Relaxed surfaces of Sr2CuTeO6 (I4/m)

Miller indices refer to the conventional cell with roughly a = 5.4 Å, c = 8.5 Å. A slab's termination, or an adsorbate's site, needn't be the most stable one. Unless it was free, the lattice is the bulk crystal's, which may come from another functional.

A (110) slab (3 Cu, 18 O, 6 Sr and 3 Te atoms, net moment 3 μB), relaxed in r2SCAN+rVV10:
30
Lattice="5.7127 0 0 -0.6047 5.6806 0 0 0 26.859" pbc="T T F"
O 2.318 2.683 7.643
Sr -0.192 2.692 7.963
O 3.998 4.246 9.113
Te 2.591 2.874 9.483
O 4.032 1.597 9.624
O 1.09 4.135 9.639
Cu -0.502 5.574 9.686
O 1.169 1.484 9.824
Sr 2.852 0.043 11.417
O 2.802 3.138 11.408
Sr -0.293 2.83 11.536
O 4.787 5.39 11.574
O 1.277 1.414 12.998
Te 0 0 13.43
Cu 2.554 2.84 13.43
O 0.818 4.392 13.403
O 4.29 1.289 13.456
O 3.831 4.267 13.861
O 0.321 0.29 15.285
Sr 5.401 2.851 15.323
Sr 2.256 5.638 15.442
O 2.306 2.542 15.452
O 3.939 4.196 17.035
Cu 5.61 0.106 17.174
O 4.018 1.546 17.22
O 1.076 4.083 17.235
Te 2.517 2.807 17.376
O 1.11 1.435 17.746
Sr 5.3 2.988 18.896
O 2.79 2.998 19.216

A (110) slab (3 Cu, 18 O, 6 Sr and 3 Te atoms, net moment 2.9 μB), relaxed in r2SCAN+rVV10 with the first 10 atoms held:
30
Lattice="5.7127 0 0 -0.6047 5.6806 0 0 0 25.3565" pbc="T T F"
Sr 2.856 0 11.538
Sr -0.302 2.84 11.538
O 2.814 3.129 11.52
O 4.848 5.392 11.557
O 1.264 1.406 13.06
Te 0 0 13.448
O 4.29 1.279 13.448
Cu 2.554 2.84 13.448
O 0.817 4.402 13.448
O 3.843 4.274 13.837
O 0.191 0.212 7.65
O 2.352 2.616 7.697
Sr 2.675 0.055 7.894
Sr -0.228 2.666 7.894
O 3.815 4.242 9.205
O 3.978 1.548 9.632
Te 2.567 2.855 9.614
O 1.118 4.119 9.632
Cu 5.098 5.669 9.55
O 1.291 1.436 9.937
O 0.254 0.283 15.347
O 2.3 2.558 15.342
Sr 5.39 2.853 15.456
Sr 2.266 5.661 15.456
O 3.832 4.262 17.029
O 3.97 1.583 17.228
Te 2.516 2.798 17.202
O 1.154 4.115 17.228
Cu 0.016 0.018 17.267
O 1.274 1.417 17.644

A (110) slab (5 Cu, 30 O, 10 Sr and 5 Te atoms, net moment 5 μB), relaxed in r2SCAN+rVV10 with the first 16 atoms held:
50
Lattice="5.7127 0 0 -0.6047 5.6806 0 0 0 34.4984" pbc="T T F"
O 3.843 4.274 13.818
Sr 2.856 0 15.339
O 0.26 0.289 15.321
Sr -0.302 2.84 15.339
O 2.294 2.551 15.358
O 3.818 4.247 16.861
Cu 0 0 17.249
O 3.976 1.561 17.249
Te 2.554 2.84 17.249
O 1.132 4.119 17.249
O 1.289 1.434 17.638
O 2.814 3.129 19.14
Sr 2.856 0 19.159
Sr -0.302 2.84 19.159
O 4.848 5.392 19.178
O 1.264 1.406 20.68
O 2.323 2.686 7.636
Sr -0.191 2.702 7.961
O 3.998 4.254 9.114
Te 2.592 2.881 9.476
O 4.034 1.607 9.624
O 1.094 4.141 9.632
Cu -0.504 5.585 9.688
O 1.171 1.492 9.82
Sr 2.86 0.047 11.401
O 2.799 3.145 11.403
Sr -0.291 2.838 11.541
O 4.805 5.396 11.573
O 1.287 1.404 13.007
Te 0.002 0.005 13.438
O 4.301 1.302 13.444
Cu 2.555 2.856 13.397
O 0.824 4.405 13.427
O 4.284 1.275 21.072
Cu 2.553 2.824 21.101
O 0.807 4.379 21.054
Te 5.106 5.675 21.061
O 3.821 4.276 21.492
O 0.302 0.285 22.925
Sr 5.399 2.842 22.957
O 2.309 2.535 23.096
Sr 2.248 5.633 23.097
O 3.937 4.189 24.679
Cu 5.612 0.095 24.811
O 4.014 1.539 24.867
O 1.073 4.074 24.875
Te 2.516 2.8 25.023
O 1.11 1.426 25.385
Sr 5.299 2.979 26.538
O 2.784 2.995 26.862

A (110) slab (5 Cu, 30 O, 10 Sr and 5 Te atoms, net moment 5 μB), relaxed in r2SCAN+rVV10 with the first 20 atoms held:
50
Lattice="5.7127 0 0 -0.6047 5.6806 0 0 0 32.9959" pbc="T T F"
O 1.264 1.406 13.06
Te 0 0 13.448
O 4.29 1.279 13.448
Cu 2.554 2.84 13.448
O 0.817 4.402 13.448
O 3.843 4.274 13.837
O 0.26 0.289 15.339
Sr 2.856 0 15.358
O 2.294 2.551 15.377
Sr -0.302 2.84 15.358
O 3.818 4.247 16.879
Cu 0 0 17.268
O 3.976 1.561 17.268
Te 2.554 2.84 17.268
O 1.132 4.119 17.268
O 1.289 1.434 17.657
Sr 2.856 0 19.178
Sr -0.302 2.84 19.178
O 2.814 3.129 19.159
O 4.848 5.392 19.196
O 0.193 0.215 7.643
O 2.351 2.615 7.697
Sr 2.677 0.054 7.9
Sr -0.23 2.668 7.9
O 3.814 4.242 9.206
Cu 5.1 5.672 9.539
O 3.978 1.548 9.639
Te 2.567 2.855 9.611
O 1.118 4.12 9.639
O 1.292 1.437 9.945
O 2.81 3.125 11.512
Sr 2.86 0.005 11.572
Sr -0.298 2.845 11.572
O 4.859 5.404 11.553
O 1.267 1.409 20.682
Te 0.003 0.003 21.089
O 4.293 1.283 21.088
Cu 2.555 2.842 21.066
O 0.822 4.405 21.088
O 3.845 4.276 21.498
O 0.262 0.291 22.986
O 2.298 2.556 22.97
Sr 5.393 2.856 23.089
Sr 2.269 5.665 23.089
O 3.835 4.265 24.659
Te 2.519 2.802 24.829
Cu 0.021 0.024 24.901
O 3.972 1.587 24.857
O 1.158 4.118 24.857
O 1.278 1.422 25.287
